Relaxed structures from a DFT study of these cases:
- a 2-atom Zn cluster on bare monoclinic HfO2(-111)
- a single Zn adatom on bare monoclinic HfO2(-111)
- a 3-atom Zn cluster on bare monoclinic HfO2(-111)
- a 4-atom Zn cluster on bare monoclinic HfO2(-111)
- a 5-atom Zn cluster on bare monoclinic HfO2(-111)
- a 6-atom Zn cluster on bare monoclinic HfO2(-111)

They can include metastable forms and reference structures, such as a clean host or a free molecule. Learned potentials proposed many of the starting structures, and made any amorphous part.

A slab (Hf36O72Zn), relaxed in r2SCAN+rVV10 with the first 36 atoms held:
109
Lattice="11.8704 0 0 -4.9449 11.0328 0 0 0 27.3" pbc="T T F"
O 7.924 3.174 2
O 2.319 6.852 2
O -3.286 10.529 2
O 10.59 0.416 2.448
O 4.985 4.093 2.448
O -0.62 7.771 2.448
O 4.385 0.5 2.553
O -1.22 4.177 2.553
O 5.045 7.855 2.553
O 8.164 0.628 2.949
Hf 9.442 2.306 2.904
O 2.559 4.306 2.949
Hf 3.837 5.984 2.904
O -3.046 7.983 2.949
Hf -1.768 9.662 2.904
O 1.771 1.988 3.136
O 8.036 5.665 3.136
O 2.431 9.343 3.136
Hf 3.79 2.556 3.16
Hf -1.815 6.234 3.16
Hf 4.451 9.911 3.16
Hf 6.25 0.095 3.445
Hf 0.579 0.316 3.425
Hf 0.645 3.772 3.445
Hf 6.844 3.994 3.425
Hf 6.91 7.45 3.445
Hf 1.239 7.671 3.425
O 5.826 2.098 3.943
O 0.221 5.776 3.943
O 6.486 9.454 3.943
O -0.571 2.208 4.154
O 5.695 5.886 4.154
O 0.09 9.564 4.154
O 8.513 3.06 4.492
O 2.908 6.738 4.492
O -2.697 10.416 4.492
O 3.732 2.894 5.133
O -1.871 6.564 5.128
O 4.396 10.241 5.133
O 6.635 0.177 5.499
O 1.031 3.849 5.5
O 7.293 7.538 5.495
O 0.23 0.263 5.731
O 6.491 3.938 5.733
O 0.887 7.619 5.731
Hf 5.481 2.026 6.032
Hf -0.11 5.701 6.04
Hf 6.141 9.374 6.035
O 4.217 0.43 6.208
O -1.381 4.105 6.233
O 4.872 7.785 6.209
Hf -0.29 2.232 6.272
Hf 5.983 5.918 6.273
Hf 0.374 9.591 6.276
Hf 8.537 3.534 6.494
Hf 2.927 7.205 6.511
Hf -2.67 10.89 6.492
O 9.633 1.665 6.553
O 4.046 5.349 6.58
O -1.575 9.037 6.564
Hf 8.37 0.071 6.744
Hf -2.839 7.436 6.736
Hf 2.765 3.77 6.752
O 8.036 5.511 7.036
O 2.42 9.186 7.049
O 1.763 1.838 7.059
O 7.218 1.915 7.279
O 1.623 5.596 7.278
O -3.99 9.278 7.28
O 4.512 2.887 7.643
O -1.086 6.61 7.616
O 5.185 10.253 7.648
O -0.292 2.602 8.299
O 6.034 6.421 8.27
O 0.388 10.038 8.295
O 8.829 3.554 8.613
O 3.195 7.243 8.645
O -2.401 10.936 8.621
O 2.416 3.671 8.842
O -3.169 7.355 8.831
O 3.081 11.022 8.834
Hf 1.431 1.749 9.312
Hf 7.598 1.99 9.331
Hf 7.673 5.463 9.348
Hf -3.601 9.359 9.335
Hf 2.014 5.669 9.407
Hf 2.066 9.117 9.359
Hf 4.469 3.225 9.612
O 6.495 3.783 9.624
O 0.016 5.098 9.594
Hf -1.144 6.879 9.593
Hf 5.124 10.574 9.621
O 0.229 0.118 9.705
O 0.87 7.435 9.704
O 5.691 1.464 9.833
Hf -1.234 3.465 9.82
O 6.36 8.834 9.818
Hf 5.085 7.145 9.858
Hf -0.528 10.81 9.885
O 3.992 5.264 10.112
O 9.465 1.593 10.229
O -1.741 8.967 10.221
O 3.255 1.68 10.333
O -2.338 5.348 10.333
O 3.934 9.039 10.323
O 0.35 2.668 10.809
O 6.613 6.292 10.769
O 0.992 9.954 10.783
Zn 1.419 4.158 11.847

A slab (Hf36O72Zn), relaxed in PBEsol with the first 36 atoms held:
109
Lattice="11.8704 0 0 -4.9449 11.0328 0 0 0 27.3" pbc="T T F"
O 7.924 3.174 2
O 2.319 6.852 2
O -3.286 10.529 2
O 10.59 0.416 2.448
O 4.985 4.093 2.448
O -0.62 7.771 2.448
O 4.385 0.5 2.553
O -1.22 4.177 2.553
O 5.045 7.855 2.553
O 8.164 0.628 2.949
Hf 9.442 2.306 2.904
O 2.559 4.306 2.949
Hf 3.837 5.984 2.904
O -3.046 7.983 2.949
Hf -1.768 9.662 2.904
O 1.771 1.988 3.136
O 8.036 5.665 3.136
O 2.431 9.343 3.136
Hf 3.79 2.556 3.16
Hf -1.815 6.234 3.16
Hf 4.451 9.911 3.16
Hf 6.25 0.095 3.445
Hf 0.579 0.316 3.425
Hf 0.645 3.772 3.445
Hf 6.844 3.994 3.425
Hf 6.91 7.45 3.445
Hf 1.239 7.671 3.425
O 5.826 2.098 3.943
O 0.221 5.776 3.943
O 6.486 9.454 3.943
O -0.571 2.208 4.154
O 5.695 5.886 4.154
O 0.09 9.564 4.154
O 8.513 3.06 4.492
O 2.908 6.738 4.492
O -2.697 10.416 4.492
O 3.732 2.892 5.132
O -1.871 6.563 5.128
O 4.394 10.24 5.132
O 6.633 0.178 5.498
O 1.029 3.85 5.497
O 7.291 7.539 5.493
O 0.231 0.261 5.728
O 6.493 3.937 5.73
O 0.888 7.617 5.728
Hf 5.478 2.021 6.026
Hf -0.114 5.696 6.032
Hf 6.138 9.37 6.028
O 4.213 0.427 6.204
O -1.386 4.103 6.223
O 4.868 7.782 6.204
Hf -0.287 2.234 6.269
Hf 5.985 5.92 6.269
Hf 0.376 9.593 6.272
Hf 8.532 3.531 6.494
Hf 2.921 7.202 6.51
Hf -2.676 10.888 6.493
O 9.635 1.666 6.557
O 4.046 5.35 6.581
O -1.573 9.036 6.566
Hf 8.37 0.074 6.747
Hf -2.838 7.438 6.739
Hf 2.765 3.772 6.754
O 8.03 5.511 7.036
O 2.415 9.185 7.048
O 1.757 1.838 7.058
O 7.218 1.913 7.276
O 1.62 5.593 7.277
O -3.99 9.275 7.277
O 4.511 2.886 7.637
O -1.089 6.602 7.614
O 5.182 10.249 7.642
O -0.287 2.628 8.292
O 6.035 6.43 8.266
O 0.39 10.049 8.29
O 8.823 3.556 8.614
O 3.193 7.243 8.643
O -2.404 10.937 8.62
O 2.417 3.671 8.839
O -3.17 7.355 8.829
O 3.078 11.021 8.83
Hf 1.426 1.75 9.31
Hf 7.6 1.991 9.326
Hf 7.67 5.459 9.34
Hf -3.6 9.361 9.33
Hf 2.017 5.671 9.4
Hf 2.063 9.114 9.351
Hf 4.466 3.222 9.605
O 6.491 3.781 9.619
O 0.02 5.104 9.625
Hf -1.147 6.878 9.588
Hf 5.12 10.573 9.612
O 0.223 0.118 9.687
O 0.869 7.434 9.699
O 5.692 1.466 9.844
Hf -1.228 3.465 9.821
O 6.362 8.838 9.835
Hf 5.088 7.147 9.854
Hf -0.527 10.81 9.878
O 3.988 5.265 10.114
O 9.463 1.589 10.219
O -1.742 8.967 10.214
O 3.256 1.679 10.322
O -2.342 5.351 10.323
O 3.933 9.038 10.312
O 0.342 2.654 10.802
O 6.607 6.283 10.764
O 0.986 9.947 10.777
Zn 1.469 4.172 11.844

A slab (Hf36O72Zn), relaxed in rev-vdW-DF2 with the first 36 atoms held:
109
Lattice="11.8704 0 0 -4.9449 11.0328 0 0 0 27.3" pbc="T T F"
O 7.924 3.174 2
O 2.319 6.852 2
O -3.286 10.529 2
O 10.59 0.416 2.448
O 4.985 4.093 2.448
O -0.62 7.771 2.448
O 4.385 0.5 2.553
O -1.22 4.177 2.553
O 5.045 7.855 2.553
O 8.164 0.628 2.949
Hf 9.442 2.306 2.904
O 2.559 4.306 2.949
Hf 3.837 5.984 2.904
O -3.046 7.983 2.949
Hf -1.768 9.662 2.904
O 1.771 1.988 3.136
O 8.036 5.665 3.136
O 2.431 9.343 3.136
Hf 3.79 2.556 3.16
Hf -1.815 6.234 3.16
Hf 4.451 9.911 3.16
Hf 6.25 0.095 3.445
Hf 0.579 0.316 3.425
Hf 0.645 3.772 3.445
Hf 6.844 3.994 3.425
Hf 6.91 7.45 3.445
Hf 1.239 7.671 3.425
O 5.826 2.098 3.943
O 0.221 5.776 3.943
O 6.486 9.454 3.943
O -0.571 2.208 4.154
O 5.695 5.886 4.154
O 0.09 9.564 4.154
O 8.513 3.06 4.492
O 2.908 6.738 4.492
O -2.697 10.416 4.492
O 3.728 2.891 5.147
O -1.876 6.563 5.143
O 4.39 10.239 5.147
O 6.637 0.179 5.512
O 1.033 3.854 5.511
O 7.295 7.54 5.508
O 0.226 0.258 5.748
O 0.884 7.614 5.748
O 6.488 3.935 5.75
Hf 5.48 2.023 6.047
Hf 6.139 9.374 6.05
Hf -0.117 5.699 6.052
O 4.212 0.426 6.23
O -1.389 4.102 6.246
O 4.868 7.78 6.231
Hf -0.287 2.234 6.295
Hf 5.983 5.918 6.296
Hf 0.375 9.593 6.299
Hf 8.529 3.526 6.517
Hf 2.92 7.199 6.529
Hf -2.68 10.884 6.517
O 9.632 1.661 6.576
O 4.041 5.343 6.598
O -1.576 9.029 6.583
Hf 8.368 0.064 6.776
Hf 2.762 3.756 6.781
Hf -2.841 7.428 6.769
O 1.757 1.835 7.082
O 8.028 5.508 7.066
O 2.415 9.182 7.076
O 7.211 1.906 7.315
O 1.612 5.587 7.318
O -3.999 9.268 7.317
O 4.515 2.878 7.679
O -1.084 6.595 7.659
O 5.185 10.242 7.685
O -0.299 2.614 8.336
O 6.012 6.395 8.319
O 0.376 10.025 8.338
O 8.822 3.554 8.652
O 3.193 7.234 8.676
O -2.402 10.928 8.658
O 2.415 3.661 8.886
O -3.176 7.343 8.874
O 3.076 11.011 8.876
Hf 1.412 1.755 9.385
Hf 7.597 1.985 9.379
Hf 7.667 5.452 9.403
Hf 2.003 5.664 9.433
Hf 2.056 9.112 9.413
Hf -3.608 9.353 9.383
Hf -1.154 6.871 9.649
Hf 4.461 3.208 9.662
O 6.485 3.773 9.695
O 0.023 5.098 9.684
Hf 5.114 10.561 9.672
O 0.217 0.105 9.757
O 0.866 7.43 9.769
O 5.685 1.45 9.88
Hf -1.227 3.45 9.895
Hf 5.072 7.131 9.922
O 6.35 8.816 9.873
Hf -0.543 10.8 9.942
O 3.946 5.254 10.217
O 9.453 1.582 10.296
O -1.755 8.957 10.292
O 3.251 1.669 10.404
O -2.347 5.341 10.405
O 3.921 9.023 10.394
O 6.604 6.276 10.838
O 0.986 9.946 10.849
O 0.342 2.646 10.859
Zn 1.502 4.302 12.158

A slab (Hf36O72Zn2), relaxed in r2SCAN+rVV10 with the first 36 atoms held:
110
Lattice="11.8704 0 0 -4.9449 11.0328 0 0 0 27.3" pbc="T T F"
O 7.924 3.174 2
O 2.319 6.852 2
O -3.286 10.529 2
O 10.59 0.416 2.448
O 4.985 4.093 2.448
O -0.62 7.771 2.448
O 4.385 0.5 2.553
O -1.22 4.177 2.553
O 5.045 7.855 2.553
O 8.164 0.628 2.949
Hf 9.442 2.306 2.904
O 2.559 4.306 2.949
Hf 3.837 5.984 2.904
O -3.046 7.983 2.949
Hf -1.768 9.662 2.904
O 1.771 1.988 3.136
O 8.036 5.665 3.136
O 2.431 9.343 3.136
Hf 3.79 2.556 3.16
Hf -1.815 6.234 3.16
Hf 4.451 9.911 3.16
Hf 6.25 0.095 3.445
Hf 0.579 0.316 3.425
Hf 0.645 3.772 3.445
Hf 6.844 3.994 3.425
Hf 6.91 7.45 3.445
Hf 1.239 7.671 3.425
O 5.826 2.098 3.943
O 0.221 5.776 3.943
O 6.486 9.454 3.943
O -0.571 2.208 4.154
O 5.695 5.886 4.154
O 0.09 9.564 4.154
O 8.513 3.06 4.492
O 2.908 6.738 4.492
O -2.697 10.416 4.492
O 3.728 2.887 5.131
O -1.87 6.563 5.13
O 4.395 10.24 5.13
O 6.636 0.178 5.498
O 1.032 3.852 5.502
O 7.293 7.539 5.498
O 0.229 0.263 5.727
O 6.486 3.942 5.735
O 0.886 7.617 5.735
Hf 5.484 2.025 6.025
Hf -0.113 5.702 6.037
Hf 6.143 9.377 6.032
O 4.218 0.425 6.207
O -1.382 4.104 6.227
O 4.874 7.786 6.216
Hf -0.294 2.233 6.272
Hf 5.978 5.925 6.298
Hf 0.377 9.591 6.279
Hf 8.531 3.541 6.493
Hf 2.93 7.209 6.511
Hf -2.668 10.883 6.489
O 9.633 1.673 6.552
O 4.034 5.349 6.57
O -1.572 9.028 6.569
Hf 8.371 0.078 6.739
Hf 2.765 3.768 6.749
Hf -2.843 7.429 6.74
O 8.028 5.517 7.037
O 2.425 9.19 7.044
O 1.757 1.829 7.056
O 7.217 1.925 7.273
O 1.619 5.6 7.291
O -3.99 9.277 7.28
O 4.507 2.879 7.628
O -1.095 6.579 7.625
O 5.195 10.271 7.636
O -0.29 2.62 8.307
O 6.004 6.394 8.305
O 0.395 10.046 8.293
O 8.835 3.557 8.609
O -2.4 10.933 8.619
O 3.214 7.257 8.652
O 8.03 0.008 8.82
O 2.392 3.654 8.831
O -3.176 7.354 8.833
Hf 1.441 1.736 9.29
Hf 7.605 1.995 9.327
Hf -3.607 9.354 9.335
Hf 7.638 5.471 9.361
Hf 2.027 5.682 9.38
Hf 2.076 9.121 9.355
Hf 4.475 3.192 9.591
Hf -1.151 6.883 9.595
O 0.854 7.448 9.632
Hf 5.131 10.597 9.607
O 0.239 0.121 9.714
O 6.502 3.766 9.656
O 0.048 5.108 9.705
O 5.699 1.441 9.817
Hf -1.241 3.474 9.825
O 6.355 8.836 9.814
Hf 5.053 7.172 9.943
Hf -0.523 10.798 9.885
O 4.03 5.189 10.01
O 9.473 1.615 10.235
O -1.743 8.957 10.22
O 3.248 1.666 10.338
O -2.343 5.343 10.326
O 3.941 9.107 10.301
O 0.365 2.665 10.827
O 6.615 6.305 10.799
O 0.988 9.937 10.787
Zn 1.463 4.017 11.793
Zn 3.057 6.324 12.152

A slab (Hf36O72Zn2), relaxed in r2SCAN+rVV10 with the first 36 atoms held:
110
Lattice="11.8704 0 0 -4.9449 11.0328 0 0 0 27.3" pbc="T T F"
O 7.924 3.174 2
O 2.319 6.852 2
O -3.286 10.529 2
O 10.59 0.416 2.448
O 4.985 4.093 2.448
O -0.62 7.771 2.448
O 4.385 0.5 2.553
O -1.22 4.177 2.553
O 5.045 7.855 2.553
O 8.164 0.628 2.949
Hf 9.442 2.306 2.904
O 2.559 4.306 2.949
Hf 3.837 5.984 2.904
O -3.046 7.983 2.949
Hf -1.768 9.662 2.904
O 1.771 1.988 3.136
O 8.036 5.665 3.136
O 2.431 9.343 3.136
Hf 3.79 2.556 3.16
Hf -1.815 6.234 3.16
Hf 4.451 9.911 3.16
Hf 6.25 0.095 3.445
Hf 0.579 0.316 3.425
Hf 0.645 3.772 3.445
Hf 6.844 3.994 3.425
Hf 6.91 7.45 3.445
Hf 1.239 7.671 3.425
O 5.826 2.098 3.943
O 0.221 5.776 3.943
O 6.486 9.454 3.943
O -0.571 2.208 4.154
O 5.695 5.886 4.154
O 0.09 9.564 4.154
O 8.513 3.06 4.492
O 2.908 6.738 4.492
O -2.697 10.416 4.492
O 3.739 2.911 5.127
O -1.868 6.572 5.132
O 4.401 10.266 5.13
O 6.639 0.176 5.496
O 1.034 3.862 5.499
O 7.301 7.532 5.497
O 0.231 0.269 5.736
O 6.494 3.949 5.732
O 0.888 7.619 5.734
Hf 5.492 2.024 6.042
Hf -0.122 5.697 6.034
Hf 6.145 9.385 6.028
O 4.215 0.428 6.174
O -1.397 4.109 6.19
O 4.87 7.79 6.167
Hf -0.284 2.25 6.279
Hf 5.975 5.921 6.271
Hf 0.375 9.599 6.27
Hf 8.531 3.52 6.502
Hf 2.933 7.227 6.492
Hf -2.666 10.902 6.497
O 9.655 1.675 6.595
O 4.047 5.357 6.604
O -1.565 9.025 6.58
Hf 8.364 0.093 6.75
Hf 2.777 3.754 6.745
Hf -2.834 7.441 6.736
O 2.424 9.201 7.041
O 1.762 1.845 7.05
O 8.028 5.506 7.062
O 7.228 1.925 7.264
O 1.617 5.605 7.283
O -3.986 9.277 7.272
O 4.481 2.848 7.63
O -1.091 6.561 7.645
O 5.172 10.227 7.639
O -0.227 2.786 8.277
O 6.053 6.498 8.263
O 0.408 10.097 8.274
O 8.836 3.586 8.649
O 3.237 7.265 8.609
O -2.36 10.92 8.605
O 8.029 0.02 8.843
O -3.175 7.362 8.83
O 2.454 3.706 8.857
Hf 1.418 1.795 9.34
Hf 7.708 5.445 9.281
Hf 1.995 5.706 9.331
Hf 2.072 9.171 9.34
Hf -3.58 9.367 9.322
Hf 7.657 2.013 9.405
O 6.43 3.841 9.408
O 0.245 0.116 9.59
Hf 4.454 3.207 9.623
Hf -1.137 6.922 9.613
O 0.883 7.494 9.603
Hf 5.154 10.595 9.599
O 5.692 1.496 9.804
Hf 5.056 7.222 9.808
Hf -1.171 3.48 9.883
O 0.102 5.181 9.873
O 6.397 8.826 9.887
Hf -0.523 10.849 9.864
O 9.626 1.552 10.095
O -1.725 8.958 10.22
O 3.26 1.661 10.321
O -2.343 5.392 10.317
O 3.871 5.363 10.253
O 3.943 9.05 10.306
O 0.353 2.611 10.774
O 6.515 6.202 10.806
O 0.995 9.974 10.771
Zn 5.562 4.794 11.933
Zn 7.172 2.897 12.069

A slab (Hf36O72Zn2), relaxed in r2SCAN+rVV10 with the first 36 atoms held:
110
Lattice="11.8704 0 0 -4.9449 11.0328 0 0 0 27.3" pbc="T T F"
O 7.924 3.174 2
O 2.319 6.852 2
O -3.286 10.529 2
O 10.59 0.416 2.448
O 4.985 4.093 2.448
O -0.62 7.771 2.448
O 4.385 0.5 2.553
O -1.22 4.177 2.553
O 5.045 7.855 2.553
O 8.164 0.628 2.949
Hf 9.442 2.306 2.904
O 2.559 4.306 2.949
Hf 3.837 5.984 2.904
O -3.046 7.983 2.949
Hf -1.768 9.662 2.904
O 1.771 1.988 3.136
O 8.036 5.665 3.136
O 2.431 9.343 3.136
Hf 3.79 2.556 3.16
Hf -1.815 6.234 3.16
Hf 4.451 9.911 3.16
Hf 6.25 0.095 3.445
Hf 0.579 0.316 3.425
Hf 0.645 3.772 3.445
Hf 6.844 3.994 3.425
Hf 6.91 7.45 3.445
Hf 1.239 7.671 3.425
O 5.826 2.098 3.943
O 0.221 5.776 3.943
O 6.486 9.454 3.943
O -0.571 2.208 4.154
O 5.695 5.886 4.154
O 0.09 9.564 4.154
O 8.513 3.06 4.492
O 2.908 6.738 4.492
O -2.697 10.416 4.492
O 3.731 2.889 5.134
O -1.872 6.56 5.128
O 4.394 10.236 5.134
O 6.633 0.175 5.5
O 1.028 3.847 5.499
O 7.291 7.538 5.496
O 0.23 0.261 5.731
O 6.492 3.937 5.734
O 0.888 7.617 5.732
Hf 5.481 2.026 6.032
Hf -0.111 5.702 6.041
Hf 6.141 9.375 6.036
O 4.22 0.428 6.219
O -1.379 4.103 6.242
O 4.875 7.784 6.221
Hf -0.292 2.231 6.272
Hf 5.982 5.917 6.274
Hf 0.373 9.59 6.278
O 9.627 1.665 6.546
Hf 8.537 3.531 6.494
Hf 2.926 7.2 6.512
Hf -2.67 10.888 6.492
O 4.043 5.348 6.573
O -1.579 9.037 6.558
Hf 8.369 0.068 6.747
Hf -2.84 7.434 6.737
Hf 2.763 3.769 6.752
O 8.034 5.511 7.037
O 1.759 1.837 7.057
O 2.418 9.184 7.052
O 7.217 1.913 7.281
O 1.623 5.593 7.277
O -3.99 9.277 7.281
O 4.514 2.894 7.642
O -1.085 6.618 7.615
O 5.187 10.26 7.648
O -0.303 2.579 8.302
O 6.028 6.398 8.275
O 0.381 10.017 8.3
O 8.82 3.553 8.617
O -2.407 10.937 8.624
O 3.188 7.24 8.651
O 2.414 3.664 8.842
O -3.171 7.35 8.833
O 3.079 11.017 8.836
Hf 1.42 1.747 9.308
Hf 7.595 1.987 9.333
Hf -3.605 9.358 9.337
Hf 7.669 5.459 9.351
Hf 2.004 5.663 9.414
Hf 2.062 9.11 9.361
Hf 4.469 3.222 9.61
O 6.495 3.775 9.646
O 0.007 5.09 9.569
Hf -1.147 6.874 9.594
Hf 5.121 10.569 9.624
O 0.23 0.111 9.727
O 0.867 7.428 9.719
O 5.681 1.456 9.819
Hf -1.235 3.462 9.824
O 6.352 8.826 9.798
Hf 5.081 7.14 9.86
Hf -0.53 10.801 9.889
O 3.988 5.258 10.115
O 9.46 1.591 10.232
O -1.746 8.964 10.223
O 3.249 1.681 10.341
O -2.339 5.344 10.338
O 3.933 9.035 10.327
O 0.351 2.672 10.802
O 6.61 6.294 10.773
O 0.991 9.953 10.787
Zn 1.494 4.133 11.876
Zn 2.629 2.1 13.228

A slab (Hf36O72Zn2), relaxed in r2SCAN+rVV10 with the first 36 atoms held:
110
Lattice="11.8704 0 0 -4.9449 11.0328 0 0 0 27.3" pbc="T T F"
O 7.924 3.174 2
O 2.319 6.852 2
O -3.286 10.529 2
O 10.59 0.416 2.448
O 4.985 4.093 2.448
O -0.62 7.771 2.448
O 4.385 0.5 2.553
O -1.22 4.177 2.553
O 5.045 7.855 2.553
O 8.164 0.628 2.949
Hf 9.442 2.306 2.904
O 2.559 4.306 2.949
Hf 3.837 5.984 2.904
O -3.046 7.983 2.949
Hf -1.768 9.662 2.904
O 1.771 1.988 3.136
O 8.036 5.665 3.136
O 2.431 9.343 3.136
Hf 3.79 2.556 3.16
Hf -1.815 6.234 3.16
Hf 4.451 9.911 3.16
Hf 6.25 0.095 3.445
Hf 0.579 0.316 3.425
Hf 0.645 3.772 3.445
Hf 6.844 3.994 3.425
Hf 6.91 7.45 3.445
Hf 1.239 7.671 3.425
O 5.826 2.098 3.943
O 0.221 5.776 3.943
O 6.486 9.454 3.943
O -0.571 2.208 4.154
O 5.695 5.886 4.154
O 0.09 9.564 4.154
O 8.513 3.06 4.492
O 2.908 6.738 4.492
O -2.697 10.416 4.492
O 3.738 2.911 5.127
O -1.867 6.573 5.132
O 4.401 10.267 5.13
O 6.639 0.176 5.495
O 1.034 3.863 5.498
O 7.301 7.531 5.496
O 0.23 0.269 5.737
O 6.494 3.948 5.732
O 0.888 7.619 5.734
Hf 5.494 2.024 6.041
Hf -0.121 5.697 6.034
Hf 6.145 9.384 6.027
O 4.216 0.428 6.176
O -1.397 4.108 6.191
O 4.87 7.79 6.168
Hf -0.283 2.25 6.279
Hf 5.976 5.92 6.27
Hf 0.376 9.599 6.271
Hf 8.531 3.519 6.502
Hf 2.932 7.227 6.491
Hf -2.667 10.902 6.497
O 9.655 1.675 6.594
O 4.047 5.358 6.604
O -1.566 9.025 6.576
Hf 8.364 0.094 6.75
Hf 2.776 3.754 6.745
Hf -2.834 7.441 6.736
O 1.763 1.845 7.049
O 2.424 9.202 7.04
O 8.028 5.506 7.062
O 7.228 1.925 7.264
O 1.617 5.604 7.283
O -3.987 9.276 7.273
O 4.481 2.846 7.631
O -1.092 6.559 7.645
O 5.171 10.226 7.64
O -0.228 2.782 8.278
O 6.051 6.495 8.263
O 0.408 10.096 8.275
O 8.837 3.584 8.648
O 3.236 7.265 8.607
O -2.36 10.919 8.604
O 8.028 0.02 8.844
O -3.176 7.362 8.831
O 2.454 3.705 8.857
Hf 1.417 1.794 9.342
Hf 7.705 5.445 9.282
Hf 1.995 5.706 9.33
Hf 2.071 9.169 9.341
Hf -3.581 9.366 9.321
Hf 7.659 2.012 9.407
O 6.431 3.839 9.412
O 0.245 0.115 9.596
Hf 4.454 3.203 9.622
Hf -1.138 6.919 9.613
O 0.883 7.491 9.608
Hf 5.153 10.593 9.598
O 5.693 1.494 9.809
Hf 5.054 7.22 9.808
Hf -1.171 3.479 9.884
O 0.099 5.179 9.869
O 6.396 8.825 9.888
Hf -0.524 10.845 9.864
O 9.626 1.55 10.092
O -1.727 8.959 10.221
O 3.26 1.658 10.321
O -2.345 5.391 10.316
O 3.869 5.367 10.252
O 3.941 9.049 10.306
O 0.351 2.607 10.776
O 6.514 6.202 10.806
O 0.995 9.974 10.771
Zn 5.555 4.796 11.935
Zn 7.182 2.925 12.068

A slab (Hf36O72Zn2), relaxed in r2SCAN+rVV10 with the first 36 atoms held:
110
Lattice="11.8704 0 0 -4.9449 11.0328 0 0 0 27.3" pbc="T T F"
O 7.924 3.174 2
O 2.319 6.852 2
O -3.286 10.529 2
O 10.59 0.416 2.448
O 4.985 4.093 2.448
O -0.62 7.771 2.448
O 4.385 0.5 2.553
O -1.22 4.177 2.553
O 5.045 7.855 2.553
O 8.164 0.628 2.949
Hf 9.442 2.306 2.904
O 2.559 4.306 2.949
Hf 3.837 5.984 2.904
O -3.046 7.983 2.949
Hf -1.768 9.662 2.904
O 1.771 1.988 3.136
O 8.036 5.665 3.136
O 2.431 9.343 3.136
Hf 3.79 2.556 3.16
Hf -1.815 6.234 3.16
Hf 4.451 9.911 3.16
Hf 6.25 0.095 3.445
Hf 0.579 0.316 3.425
Hf 0.645 3.772 3.445
Hf 6.844 3.994 3.425
Hf 6.91 7.45 3.445
Hf 1.239 7.671 3.425
O 5.826 2.098 3.943
O 0.221 5.776 3.943
O 6.486 9.454 3.943
O -0.571 2.208 4.154
O 5.695 5.886 4.154
O 0.09 9.564 4.154
O 8.513 3.06 4.492
O 2.908 6.738 4.492
O -2.697 10.416 4.492
O 3.737 2.893 5.132
O -1.865 6.587 5.13
O 4.4 10.265 5.127
O 6.638 0.185 5.498
O 1.035 3.853 5.496
O 7.299 7.532 5.495
O 0.228 0.27 5.733
O 6.491 3.94 5.733
O 0.889 7.622 5.737
Hf 5.484 2.019 6.034
Hf -0.12 5.706 6.027
Hf 6.152 9.38 6.041
O 4.208 0.431 6.193
O -1.395 4.111 6.171
O 4.877 7.782 6.178
Hf -0.289 2.243 6.271
Hf 5.982 5.921 6.271
Hf 0.377 9.603 6.278
Hf 8.537 3.548 6.49
Hf 2.938 7.222 6.497
Hf -2.678 10.874 6.504
O 9.651 1.679 6.603
O 4.04 5.347 6.578
O -1.556 9.029 6.594
Hf 8.38 0.076 6.745
Hf 2.771 3.762 6.736
Hf -2.846 7.446 6.75
O 8.029 5.523 7.038
O 2.424 9.199 7.046
O 1.763 1.829 7.061
O 7.222 1.926 7.282
O 1.618 5.598 7.273
O -3.984 9.279 7.268
O 4.512 2.881 7.645
O -1.095 6.547 7.64
O 5.143 10.207 7.633
O -0.217 2.807 8.267
O 6.011 6.409 8.277
O 0.433 10.13 8.277
O 8.837 3.587 8.607
O 3.242 7.242 8.606
O -2.376 10.939 8.648
O 2.428 3.681 8.83
O -3.185 7.37 8.843
O 8.054 0.024 8.855
Hf 1.44 1.766 9.283
Hf 7.601 2.026 9.329
Hf 7.674 5.488 9.344
Hf 2.022 5.686 9.323
Hf 2.078 9.145 9.342
O 0.17 0.156 9.426
Hf -3.557 9.363 9.403
Hf 4.466 3.238 9.614
O 6.487 3.81 9.611
Hf -1.114 6.911 9.599
O 0.904 7.466 9.597
Hf 5.112 10.561 9.623
Hf -1.214 3.532 9.811
O 6.349 8.846 9.804
O 5.702 1.496 9.863
O 0.127 5.142 9.883
Hf 5.079 7.166 9.865
Hf -0.511 10.83 9.881
O -1.588 8.904 10.095
O 9.472 1.682 10.244
O 3.877 5.28 10.222
O 3.26 1.711 10.319
O -2.325 5.366 10.308
O 3.92 9.016 10.323
O 0.252 2.521 10.809
O 6.598 6.297 10.774
O 1.011 9.961 10.775
Zn 11.215 1.103 11.964
Zn -4.017 10.214 12.093
